Relaxed structures from a DFT study of these cases:
- methoxo(methyl)bis(methylcyclopentadienyl)hafnium adsorbed on a full inhibitor layer of acetic acid (bound by AcOH → C2H3O2* + ½ H2; 6.7 per nm²) on bare Cu(111)
- the reaction [C2H3O2]* + Hf(MeCp)2Me(OMe) → Me* + [C2H3O2]Hf(MeCp)2(OMe)* (Hf(MeCp)2Me(OMe) = methoxo(methyl)bis(methylcyclopentadienyl)hafnium) at a full inhibitor layer of acetic acid (bound by AcOH → C2H3O2* + ½ H2; 6.7 per nm²) on bare Cu(111)
- the reaction Hf(MeCp)2Me(OMe) → Hf(MeCp)2(OMe)* + Me* (Hf(MeCp)2Me(OMe) = methoxo(methyl)bis(methylcyclopentadienyl)hafnium) at a full inhibitor layer of acetic acid (bound by AcOH → C2H3O2* + ½ H2; 6.7 per nm²) on bare Cu(111)
- methoxo(methyl)bis(methylcyclopentadienyl)hafnium adsorbed on a full inhibitor layer of acetic acid (bound by AcOH → C2H3O2* + ½ H2; 6.7 per nm²), less one molecule per cell, on bare Cu(111)
- the reaction [C2H3O2]* + Hf(MeCp)2Me(OMe) → Me* + [C2H3O2]Hf(MeCp)2(OMe)* (Hf(MeCp)2Me(OMe) = methoxo(methyl)bis(methylcyclopentadienyl)hafnium) at a full inhibitor layer of acetic acid (bound by AcOH → C2H3O2* + ½ H2; 6.7 per nm²), less one molecule per cell, on bare Cu(111)
- the reaction Hf(MeCp)2Me(OMe) → Hf(MeCp)2(OMe)* + Me* (Hf(MeCp)2Me(OMe) = methoxo(methyl)bis(methylcyclopentadienyl)hafnium) at a full inhibitor layer of acetic acid (bound by AcOH → C2H3O2* + ½ H2; 6.7 per nm²), less one molecule per cell, on bare Cu(111)

They can include metastable forms and reference structures, such as a clean host or a free molecule. Learned potentials proposed many of the starting structures, and made any amorphous part.

A slab (C34Cu108H50HfO21), relaxed in r2SCAN+rVV10 with the first 54 atoms held:
214
Lattice="13.0813 0 0 -6.5407 11.3288 0 0 0 30" pbc="T T F"
Cu 2.907 0 6
Cu 7.267 0 6
Cu 11.628 0 6
Cu 0.727 1.259 6
Cu 5.087 1.259 6
Cu 9.448 1.259 6
Cu -1.454 2.518 6
Cu 2.907 2.518 6
Cu 7.267 2.518 6
Cu 0.727 3.776 6
Cu 5.087 3.776 6
Cu 9.448 3.776 6
Cu -1.454 5.035 6
Cu 2.907 5.035 6
Cu 7.267 5.035 6
Cu -3.634 6.294 6
Cu 0.727 6.294 6
Cu 5.087 6.294 6
Cu -1.454 7.553 6
Cu 2.907 7.553 6
Cu 7.267 7.553 6
Cu -3.634 8.811 6
Cu 0.727 8.811 6
Cu 5.087 8.811 6
Cu -5.814 10.07 6
Cu -1.453 10.07 6
Cu 2.907 10.07 6
Cu 1.454 0 8.056
Cu 5.814 0 8.056
Cu 10.174 0 8.056
Cu -0.727 1.259 8.056
Cu 3.634 1.259 8.056
Cu 7.994 1.259 8.056
Cu 1.454 2.518 8.056
Cu 5.814 2.518 8.056
Cu 10.174 2.518 8.056
Cu -0.727 3.776 8.056
Cu 3.634 3.776 8.056
Cu 7.994 3.776 8.056
Cu -2.907 5.035 8.056
Cu 1.454 5.035 8.056
Cu 5.814 5.035 8.056
Cu -0.727 6.294 8.056
Cu 3.634 6.294 8.056
Cu 7.994 6.294 8.056
Cu -2.907 7.553 8.056
Cu 1.454 7.553 8.056
Cu 5.814 7.553 8.056
Cu -5.087 8.811 8.056
Cu -0.727 8.811 8.056
Cu 3.634 8.811 8.056
Cu -2.907 10.07 8.056
Cu 1.454 10.07 8.056
Cu 5.814 10.07 8.056
Cu 8.723 2.491 10.044
Cu 8.713 5.024 10.048
Cu 10.926 1.236 10.085
Cu 6.529 1.272 10.091
Cu 2.155 3.735 10.091
Cu 6.517 3.763 10.088
Cu 10.9 3.753 10.114
Cu -0.019 5.017 10.112
Cu 4.363 5.007 10.092
Cu -2.175 6.286 10.065
Cu 2.156 6.272 10.095
Cu 6.53 6.271 10.137
Cu 4.353 7.523 10.13
Cu 0.008 7.559 10.085
Cu 8.698 7.561 10.088
Cu -2.205 8.802 10.126
Cu 2.196 8.782 10.091
Cu 6.534 8.79 10.147
Cu -0.021 10.063 10.089
Cu 4.357 10.055 10.136
Cu -2.204 11.312 10.123
Cu 2.159 11.29 10.091
Cu 2.166 1.248 10.162
Cu 0.002 2.484 10.16
Cu 4.333 2.5 10.162
Cu -4.383 10.053 10.178
Cu 6.539 11.305 10.191
Cu 9.437 1.226 12.018
Cu 2.897 5.005 12.033
Cu 9.457 6.272 12.004
Cu 7.256 0.063 12.102
Cu 5.106 1.257 12.14
Cu 7.337 2.538 12.113
Cu 9.421 3.743 12.084
Cu 0.688 3.799 12.14
Cu -1.538 5.019 12.13
Cu 7.326 4.98 12.129
Cu 0.699 6.292 12.132
Cu -1.422 7.539 12.083
Cu 2.867 7.465 12.139
Cu 5.038 8.764 12.133
Cu 0.745 8.854 12.083
Cu -1.447 10.021 12.133
Cu 2.865 10.054 12.146
Cu 0.716 1.236 12.25
Cu 11.596 2.508 12.15
Cu 2.899 2.554 12.232
Cu 5.13 3.737 12.165
Cu 5.072 6.223 12.162
Cu 7.272 7.468 12.164
Cu -3.628 8.753 12.198
Cu 7.233 10.008 12.242
Cu -3.623 11.321 12.169
Cu 5.023 11.322 12.202
C 8.274 3.708 13.811
O -0.433 7.059 13.846
O 6.247 0.708 13.869
O 1.83 9.546 13.886
O 2.923 0.15 14.103
O 11.115 0.263 14.133
O 11.391 2.488 14.098
O 5.417 3.815 14.127
O 0.837 4.259 14.054
O -1.892 5.385 14.091
O 4.91 5.998 14.097
O 7.677 6.993 14.068
O 2.485 7.416 14.108
O -3.517 8.213 14.113
O 4.975 8.83 14.062
O -1.177 9.994 14.107
O 0.917 1.149 14.233
H 7.716 2.851 14.21
O 2.804 3.189 14.158
H 9.299 3.659 14.21
H 7.816 4.609 14.233
O 7.006 9.766 14.203
C -1.118 6.247 14.565
C 2.142 8.516 14.585
C -0.753 11.065 14.578
C 1.942 0.624 14.74
C 11.246 1.39 14.695
C 1.84 3.811 14.677
C 5.181 4.919 14.688
C 8.672 7.512 14.659
C 5.954 9.29 14.705
C -0.966 6.383 16.049
C 8.808 7.218 16.127
C 2.034 8.674 16.073
C -0.743 11.27 16.063
C 2.063 0.549 16.24
C 11.235 1.412 16.199
C 1.884 4.087 16.158
C 5.266 4.985 16.188
H 9.301 6.247 16.233
C 5.841 9.223 16.203
H 5.399 0.932 16.286
H 2.113 5.148 16.29
H 0.095 6.33 16.291
H -1.321 7.375 16.339
H 0.974 8.724 16.335
H 8.699 2.225 16.428
H 2.498 9.615 16.372
H 0.293 11.246 16.408
H 2.966 1.079 16.544
H 12.214 1.062 16.531
H 7.073 2.927 16.549
H 6.274 5.302 16.468
H 5.771 8.173 16.494
H 4.918 9.714 16.511
H -4.354 10.83 16.52
H 10.491 0.711 16.58
H 11.055 2.414 16.583
H 2.652 3.495 16.649
H 0.904 3.895 16.596
H 5.074 4.013 16.636
H -1.519 5.609 16.578
H 4.567 5.729 16.567
H 7.831 7.146 16.601
H 2.5 7.836 16.587
H -3.663 7.978 16.613
H -1.322 10.496 16.562
H 1.2 0.977 16.744
H 6.693 9.692 16.691
C 7.957 2.627 17.111
H 7.643 1.853 17.816
O 9.669 4.153 17.825
C 8.51 3.791 17.89
H 4.337 7.279 18.172
H 7.659 8.711 18.542
H -3.45 6.618 18.569
O 7.601 4.357 18.665
H 4.468 3.181 18.842
H 3.88 4.832 19.027
C 4.801 7.496 19.14
H 5.01 8.572 19.173
O 5.969 6.759 19.295
H -4.227 9.667 19.422
C -5.029 8.932 19.534
C 4.096 3.907 19.566
C -3.748 6.681 19.603
H 4.068 7.266 19.924
H 3.151 3.528 19.963
H 7.255 9.396 20.118
Hf 7.167 5.558 20.23
C 8.562 7.7 20.199
H 6.513 2.447 20.348
H 10.211 4.807 20.414
C 9.644 5.708 20.593
C 5.092 4.118 20.658
C 6.213 3.303 20.933
C 5.093 5.158 21.625
C 8.347 7.326 21.551
H 4.366 5.954 21.691
C 9.055 6.119 21.8
C 6.912 3.837 22.037
H 7.786 7.899 22.276
H 7.809 3.43 22.478
C 6.207 4.987 22.475
H 9.101 5.597 22.743
H 6.473 5.62 23.307

A slab (C32Cu108H47HfO19), relaxed in r2SCAN+rVV10 with the first 54 atoms held:
207
Lattice="13.0813 0 0 -6.5407 11.3288 0 0 0 30" pbc="T T F"
Cu 2.907 0 6
Cu 7.267 0 6
Cu 11.628 0 6
Cu 0.727 1.259 6
Cu 5.087 1.259 6
Cu 9.448 1.259 6
Cu -1.454 2.518 6
Cu 2.907 2.518 6
Cu 7.267 2.518 6
Cu 0.727 3.776 6
Cu 5.087 3.776 6
Cu 9.448 3.776 6
Cu -1.454 5.035 6
Cu 2.907 5.035 6
Cu 7.267 5.035 6
Cu -3.634 6.294 6
Cu 0.727 6.294 6
Cu 5.087 6.294 6
Cu -1.454 7.553 6
Cu 2.907 7.553 6
Cu 7.267 7.553 6
Cu -3.634 8.811 6
Cu 0.727 8.811 6
Cu 5.087 8.811 6
Cu -5.814 10.07 6
Cu -1.453 10.07 6
Cu 2.907 10.07 6
Cu 1.454 0 8.056
Cu 5.814 0 8.056
Cu 10.174 0 8.056
Cu -0.727 1.259 8.056
Cu 3.634 1.259 8.056
Cu 7.994 1.259 8.056
Cu 1.454 2.518 8.056
Cu 5.814 2.518 8.056
Cu 10.174 2.518 8.056
Cu -0.727 3.776 8.056
Cu 3.634 3.776 8.056
Cu 7.994 3.776 8.056
Cu -2.907 5.035 8.056
Cu 1.454 5.035 8.056
Cu 5.814 5.035 8.056
Cu -0.727 6.294 8.056
Cu 3.634 6.294 8.056
Cu 7.994 6.294 8.056
Cu -2.907 7.553 8.056
Cu 1.454 7.553 8.056
Cu 5.814 7.553 8.056
Cu -5.087 8.811 8.056
Cu -0.727 8.811 8.056
Cu 3.634 8.811 8.056
Cu -2.907 10.07 8.056
Cu 1.454 10.07 8.056
Cu 5.814 10.07 8.056
Cu 6.504 1.239 10.058
Cu 10.888 1.239 10.089
Cu 0.011 2.497 10.136
Cu 8.736 2.494 10.089
Cu 2.152 3.739 10.093
Cu 6.525 3.757 10.057
Cu 10.88 3.774 10.127
Cu -0.026 5.007 10.131
Cu 4.364 5.024 10.086
Cu 8.703 4.998 10.116
Cu -2.198 6.28 10.106
Cu 2.151 6.282 10.09
Cu 6.532 6.283 10.115
Cu 4.355 7.534 10.141
Cu -0.002 7.55 10.081
Cu 8.716 7.554 10.093
Cu -2.191 8.808 10.131
Cu 2.188 8.783 10.082
Cu 6.538 8.792 10.143
Cu 4.349 10.042 10.089
Cu -0.02 10.051 10.076
Cu -6.517 11.303 10.127
Cu -2.208 11.318 10.141
Cu 2.185 11.316 10.089
Cu 2.174 1.251 10.158
Cu 4.339 2.5 10.152
Cu -4.372 10.051 10.172
Cu 7.262 0.024 12.032
Cu 7.269 2.466 12.004
Cu 2.9 5.021 12.015
Cu 11.609 2.485 12.086
Cu 5.093 3.77 12.118
Cu 7.243 4.95 12.102
Cu 9.407 6.245 12.085
Cu 0.708 6.283 12.112
Cu -1.433 7.535 12.088
Cu 7.27 7.508 12.137
Cu 0.748 8.84 12.075
Cu 5.046 8.819 12.147
Cu 2.896 10.052 12.103
Cu 5.068 11.318 12.064
Cu 2.894 0.001 12.183
Cu 0.674 1.24 12.209
Cu 9.464 1.211 12.178
Cu 5.116 1.264 12.183
Cu 2.906 2.548 12.201
Cu 9.419 3.707 12.21
Cu 0.689 3.777 12.201
Cu -1.54 4.984 12.185
Cu 5.062 6.302 12.177
Cu 2.877 7.472 12.154
Cu -3.582 8.783 12.184
Cu 7.25 10.008 12.232
Cu -1.417 10.068 12.152
O 6.185 4.201 13.828
O -0.328 7.1 13.79
O 1.784 9.547 13.791
O 8.211 6.728 13.859
O 2.779 0.134 14.121
O 5.544 1.115 14.113
O 9.14 1.25 14.123
O 3.06 3.21 14.102
O 1.074 4.257 14.115
O -3.382 8.374 14.147
O 4.868 9.292 14.073
O -1.111 10.198 14.078
O 0.786 1.17 14.173
O 9.073 3.497 14.154
O -1.662 5.35 14.173
O 5.183 6.17 14.182
O 2.6 7.497 14.154
O 7.079 9.604 14.21
C 5.748 5.134 14.594
C -0.914 6.267 14.573
C -4.118 7.469 14.59
C 2.188 8.601 14.563
C 1.802 0.653 14.72
C 8.916 2.362 14.687
C 2.163 3.913 14.655
C 5.941 9.443 14.722
C -1.055 11.308 14.671
H -1.817 3.48 15.662
H 11.858 1.825 15.831
H 2.752 5.474 15.927
H 7.265 2.243 15.955
C 2.441 4.43 16.041
C -0.664 6.47 16.033
C 2.117 8.89 16.031
C 8.35 2.309 16.077
C 5.964 4.936 16.063
C -4.131 7.173 16.061
C 1.888 0.695 16.22
H 7.038 4.959 16.25
H 9.291 6.144 16.205
H 0.413 6.512 16.193
C 5.818 9.428 16.224
H 2.584 9.858 16.22
C -1.014 11.272 16.175
C -1.265 2.802 16.316
H -0.241 3.183 16.349
H 5.608 3.946 16.35
H -1.078 7.439 16.324
H 1.066 8.969 16.316
H 7.925 7.235 16.428
H 2.637 1.445 16.485
H 3.247 3.871 16.512
H 5.332 8.5 16.529
H 5.167 10.251 16.525
H -1.582 10.418 16.539
H 0.026 11.16 16.49
H 5.141 0.871 16.593
H 8.698 1.425 16.606
H 8.592 3.206 16.642
H -1.095 5.671 16.63
H 5.463 5.709 16.643
H -3.493 7.864 16.606
H 2.602 8.107 16.612
H -4.305 11.063 16.598
H 0.933 0.971 16.663
H 1.546 4.402 16.662
H 6.789 9.528 16.704
C 11.184 2.713 17.669
H 11.324 0.547 18.129
H -2.491 4.813 18.129
C 11.004 1.533 18.431
C 10.605 3.772 18.418
H 1.688 6.049 18.458
H 2.337 2.091 18.737
H 0.504 0.132 18.833
H 0.017 6.552 18.779
O 0.399 4.537 18.982
C 0.811 5.861 19.091
C 0.742 0.816 19.632
C 1.727 1.832 19.591
C 10.321 1.854 19.629
C 10.071 3.244 19.615
Hf -0.5 3.002 19.76
H 1.081 6.104 20.126
H 2.951 4.192 20.339
H 10.043 1.166 20.412
H 9.573 3.804 20.39
C 1.75 2.493 20.839
C 0.149 0.843 20.916
C 2.653 3.619 21.219
H 12.44 0.197 21.265
H -1.606 5.099 21.261
C -1.048 4.211 21.579
C 0.764 1.881 21.653
H 3.563 3.245 21.696
H 2.172 4.301 21.921
H -0.144 4.564 22.087
H -1.658 3.698 22.329
H 0.522 2.167 22.665

A slab (C32Cu108H47HfO19), relaxed in r2SCAN+rVV10 with the first 54 atoms held:
207
Lattice="13.0813 0 0 -6.5407 11.3288 0 0 0 30" pbc="T T F"
Cu 2.907 0 6
Cu 7.267 0 6
Cu 11.628 0 6
Cu 0.727 1.259 6
Cu 5.087 1.259 6
Cu 9.448 1.259 6
Cu -1.454 2.518 6
Cu 2.907 2.518 6
Cu 7.267 2.518 6
Cu 0.727 3.776 6
Cu 5.087 3.776 6
Cu 9.448 3.776 6
Cu -1.454 5.035 6
Cu 2.907 5.035 6
Cu 7.267 5.035 6
Cu -3.634 6.294 6
Cu 0.727 6.294 6
Cu 5.087 6.294 6
Cu -1.454 7.553 6
Cu 2.907 7.553 6
Cu 7.267 7.553 6
Cu -3.634 8.811 6
Cu 0.727 8.811 6
Cu 5.087 8.811 6
Cu -5.814 10.07 6
Cu -1.453 10.07 6
Cu 2.907 10.07 6
Cu 1.454 0 8.056
Cu 5.814 0 8.056
Cu 10.174 0 8.056
Cu -0.727 1.259 8.056
Cu 3.634 1.259 8.056
Cu 7.994 1.259 8.056
Cu 1.454 2.518 8.056
Cu 5.814 2.518 8.056
Cu 10.174 2.518 8.056
Cu -0.727 3.776 8.056
Cu 3.634 3.776 8.056
Cu 7.994 3.776 8.056
Cu -2.907 5.035 8.056
Cu 1.454 5.035 8.056
Cu 5.814 5.035 8.056
Cu -0.727 6.294 8.056
Cu 3.634 6.294 8.056
Cu 7.994 6.294 8.056
Cu -2.907 7.553 8.056
Cu 1.454 7.553 8.056
Cu 5.814 7.553 8.056
Cu -5.087 8.811 8.056
Cu -0.727 8.811 8.056
Cu 3.634 8.811 8.056
Cu -2.907 10.07 8.056
Cu 1.454 10.07 8.056
Cu 5.814 10.07 8.056
Cu 8.707 0 10.119
Cu 6.527 1.246 10.053
Cu 10.885 1.227 10.126
Cu 2.152 1.258 10.095
Cu 0.009 2.503 10.135
Cu 4.334 2.506 10.149
Cu 8.741 2.502 10.08
Cu -2.183 3.782 10.131
Cu 6.506 3.765 10.06
Cu 4.333 5.012 10.141
Cu 8.716 5.01 10.082
Cu -2.187 6.263 10.083
Cu 6.517 6.276 10.074
Cu -4.352 7.546 10.071
Cu 0.021 7.537 10.088
Cu 4.351 7.518 10.132
Cu -2.2 8.819 10.103
Cu 2.185 8.776 10.092
Cu 6.539 8.784 10.076
Cu -4.394 10.04 10.106
Cu -0.008 10.051 10.107
Cu 4.343 10.051 10.109
Cu -2.177 11.315 10.082
Cu 6.516 11.318 10.129
Cu 2.166 3.748 10.158
Cu -0.001 5.016 10.158
Cu 2.17 6.27 10.164
Cu 7.268 2.526 11.998
Cu 7.258 4.977 12.044
Cu -1.463 7.555 12.01
Cu -3.634 11.285 12.019
Cu 7.243 0.047 12.097
Cu 5.094 1.226 12.109
Cu 11.61 2.505 12.089
Cu -3.624 6.286 12.071
Cu 7.287 7.494 12.051
Cu 0.72 8.809 12.111
Cu 5.118 8.777 12.081
Cu 7.265 10.031 12.132
Cu 2.875 10.062 12.094
Cu 0.685 1.213 12.188
Cu 9.427 1.274 12.203
Cu 2.905 2.437 12.21
Cu 0.683 3.737 12.216
Cu 5.111 3.73 12.176
Cu 9.443 3.766 12.154
Cu -1.482 5.035 12.216
Cu 2.887 4.985 12.177
Cu 0.709 6.317 12.185
Cu 5.123 6.256 12.168
Cu 2.962 7.528 12.19
Cu -3.623 8.813 12.189
Cu -1.474 10.027 12.173
Cu 5.013 11.325 12.191
O 8.274 6.662 13.732
O 6.21 0.8 13.83
O 6.313 9.235 13.821
O 1.675 9.61 13.813
O 1.017 0.759 14.105
O 3.045 1.726 14.105
O 8.961 3.712 14.06
O 5.497 3.869 14.106
O 2.75 4.91 14.117
O -1.693 5.759 14.098
O 5.402 6.115 14.109
O 0.297 6.798 14.093
O 9.134 1.473 14.158
O 0.773 3.852 14.19
O 3.049 7.883 14.181
O -3.768 8.579 14.216
O -1.359 10.175 14.184
O 4.854 10.895 14.167
C 2.142 1.004 14.625
C -0.816 6.502 14.62
C 8.709 7.543 14.561
C 2.322 8.81 14.587
C 5.578 9.966 14.58
C -0.792 11.212 14.597
C 8.87 2.6 14.662
C 1.756 4.433 14.725
C 5.428 4.994 14.682
H -3.604 10.687 15.647
H 11.219 1.472 15.74
H -1.353 8.203 15.723
H -0.555 2.642 15.795
C 2.466 0.31 15.919
C -1.122 7.155 15.94
H 7.259 2.721 15.987
C 8.431 7.256 16.004
C 5.591 9.605 16.035
C 5.923 0.102 16.068
C 8.347 2.649 16.068
H 7.348 7.242 16.134
H 5.23 8.577 16.124
C 2.177 9.068 16.056
C 1.779 4.572 16.223
C 5.412 4.989 16.188
H 8.801 6.255 16.238
H 6.991 0.122 16.287
H 5.522 1.082 16.327
H 1.119 9.023 16.315
H 2.524 10.083 16.261
C 11.966 1.927 16.398
H -1.98 6.696 16.423
H 6.618 9.627 16.4
H 1.562 0.097 16.485
H 3.164 0.888 16.519
H 2.067 5.593 16.479
H 8.61 1.752 16.621
H 8.718 3.531 16.586
H 2.551 3.907 16.615
H 4.991 4.056 16.559
H 6.439 5.068 16.552
H 4.842 5.84 16.558
H -0.25 7.118 16.591
H 2.74 8.347 16.643
H 4.966 10.279 16.616
H -1.109 10.653 16.648
H -0.436 1.123 16.687
H 0.823 4.318 16.675
H -4.199 8.001 16.656
H -1.475 4.724 17.137
C 11.307 2.576 17.569
H 1.473 2.144 17.774
C -1.924 3.968 17.765
C 10.575 1.937 18.609
H 10.475 0.869 18.742
H -0.123 0.228 18.78
C 1.276 1.97 18.821
C 10.324 4.19 18.889
H 2.681 4.395 18.905
H 0.805 6.6 18.858
H -0.968 6.53 18.966
H 10.051 5.15 19.304
C 0.44 0.95 19.353
C 9.954 2.929 19.404
C -0.035 6.305 19.502
Hf -0.663 3.166 19.799
H 3.856 3.419 19.794
C 2.832 3.806 19.81
O 0.058 4.964 19.846
C 1.85 2.687 19.903
H 9.336 2.753 20.27
H -0.002 6.93 20.402
H 2.738 4.478 20.663
C 0.44 1.081 20.752
C 1.305 2.157 21.087
H -0.127 0.486 21.452
C -1.551 3.182 21.872
H -2.288 3.988 21.963
H 1.504 2.52 22.084
H 11.025 2.253 22.158
H -0.773 3.365 22.619

A slab (C18Cu108H27O18), relaxed in r2SCAN+rVV10 with the first 54 atoms held:
171
Lattice="13.0813 0 0 -6.5407 11.3288 0 0 0 25" pbc="T T F"
Cu 2.907 0 6
Cu 7.267 0 6
Cu 11.628 0 6
Cu 0.727 1.259 6
Cu 5.087 1.259 6
Cu 9.448 1.259 6
Cu -1.454 2.518 6
Cu 2.907 2.518 6
Cu 7.267 2.518 6
Cu 0.727 3.776 6
Cu 5.087 3.776 6
Cu 9.448 3.776 6
Cu -1.454 5.035 6
Cu 2.907 5.035 6
Cu 7.267 5.035 6
Cu -3.634 6.294 6
Cu 0.727 6.294 6
Cu 5.087 6.294 6
Cu -1.454 7.553 6
Cu 2.907 7.553 6
Cu 7.267 7.553 6
Cu -3.634 8.811 6
Cu 0.727 8.811 6
Cu 5.087 8.811 6
Cu -5.814 10.07 6
Cu -1.453 10.07 6
Cu 2.907 10.07 6
Cu 1.454 0 8.056
Cu 5.814 0 8.056
Cu 10.174 0 8.056
Cu -0.727 1.259 8.056
Cu 3.634 1.259 8.056
Cu 7.994 1.259 8.056
Cu 1.454 2.518 8.056
Cu 5.814 2.518 8.056
Cu 10.174 2.518 8.056
Cu -0.727 3.776 8.056
Cu 3.634 3.776 8.056
Cu 7.994 3.776 8.056
Cu -2.907 5.035 8.056
Cu 1.454 5.035 8.056
Cu 5.814 5.035 8.056
Cu -0.727 6.294 8.056
Cu 3.634 6.294 8.056
Cu 7.994 6.294 8.056
Cu -2.907 7.553 8.056
Cu 1.454 7.553 8.056
Cu 5.814 7.553 8.056
Cu -5.087 8.811 8.056
Cu -0.727 8.811 8.056
Cu 3.634 8.811 8.056
Cu -2.907 10.07 8.056
Cu 1.454 10.07 8.056
Cu 5.814 10.07 8.056
Cu 6.529 1.248 10.052
Cu 10.885 1.228 10.121
Cu 2.155 1.258 10.095
Cu 0.011 2.501 10.135
Cu 4.333 2.508 10.143
Cu 8.739 2.505 10.089
Cu -2.183 3.782 10.133
Cu 6.506 3.761 10.06
Cu 4.33 5.015 10.147
Cu 8.721 5.008 10.089
Cu -2.189 6.266 10.089
Cu 6.515 6.277 10.074
Cu -4.352 7.544 10.077
Cu 0.02 7.535 10.095
Cu 4.352 7.523 10.138
Cu -2.199 8.819 10.111
Cu 2.184 8.775 10.094
Cu 6.536 8.782 10.084
Cu -4.394 10.038 10.104
Cu -0.011 10.049 10.109
Cu 4.344 10.05 10.116
Cu -2.179 11.311 10.084
Cu 2.167 11.325 10.115
Cu 6.517 11.318 10.13
Cu 2.168 3.751 10.163
Cu 0 5.017 10.159
Cu 2.17 6.268 10.171
Cu 7.267 2.526 12.013
Cu 7.257 4.973 12.033
Cu -1.465 7.555 12.023
Cu -3.637 11.279 12.021
Cu 7.241 0.041 12.085
Cu 5.087 1.223 12.095
Cu 11.613 2.505 12.083
Cu 9.45 6.284 12.086
Cu 7.286 7.486 12.06
Cu 0.718 8.812 12.118
Cu 5.117 8.783 12.106
Cu 7.266 10.021 12.132
Cu 2.874 10.062 12.098
Cu 11.555 0.003 12.184
Cu 0.699 1.204 12.19
Cu 9.419 1.269 12.188
Cu 2.913 2.433 12.207
Cu 0.682 3.734 12.207
Cu 5.108 3.729 12.167
Cu 9.434 3.765 12.179
Cu -1.484 5.038 12.208
Cu 2.883 4.985 12.2
Cu 0.706 6.322 12.2
Cu 5.121 6.255 12.17
Cu 2.962 7.528 12.187
Cu -3.626 8.812 12.191
Cu -1.476 10.026 12.193
O 6.238 0.816 13.785
O 8.283 6.679 13.761
O 6.259 9.247 13.834
O 1.69 9.605 13.82
O 1.075 0.748 14.099
O 9.18 1.431 14.145
O 3.057 1.804 14.124
O 9.161 3.679 14.129
O 5.516 3.854 14.09
O 2.737 4.875 14.149
O -1.681 5.734 14.086
O 5.401 6.1 14.107
O 0.314 6.765 14.123
O 0.762 3.808 14.169
O 3.056 7.868 14.171
O -3.779 8.616 14.216
O -1.35 10.217 14.214
O 4.912 11.001 14.169
C -4.366 7.573 14.575
C 2.336 8.796 14.585
C 5.625 10.069 14.593
C -0.766 11.256 14.587
C 2.149 1.104 14.659
C 9.114 2.556 14.708
C 1.746 4.365 14.732
C 5.461 4.977 14.673
C -0.78 6.413 14.654
C 5.979 0.208 16.045
C 8.462 7.299 16.025
H -1.487 7.901 15.961
H -3.846 10.887 15.979
C 2.381 0.604 16.06
C -1.048 6.902 16.052
C 2.205 9.045 16.058
C 5.748 9.828 16.066
H 7.053 0.224 16.237
C 8.933 2.579 16.204
C 1.751 4.408 16.238
C 5.51 4.961 16.178
H 7.382 7.307 16.179
H 5.595 1.206 16.261
H 8.82 6.296 16.259
H 5.314 8.851 16.292
H 1.147 9.059 16.319
H 6.804 9.788 16.332
H 2.613 10.035 16.276
H 7.867 2.7 16.412
H 6.557 4.981 16.488
H 1.456 0.643 16.633
H 3.166 1.17 16.555
H 9.275 1.647 16.648
H 9.462 3.43 16.631
H 2.474 3.672 16.599
H 5.058 4.047 16.558
H 0.768 4.171 16.639
H 2.085 5.391 16.572
H 5.006 5.838 16.58
H -1.753 6.25 16.563
H -0.119 6.983 16.613
H 2.729 8.285 16.632
H 5.244 10.607 16.633
H -4.142 8.04 16.662
H -1.048 10.791 16.668
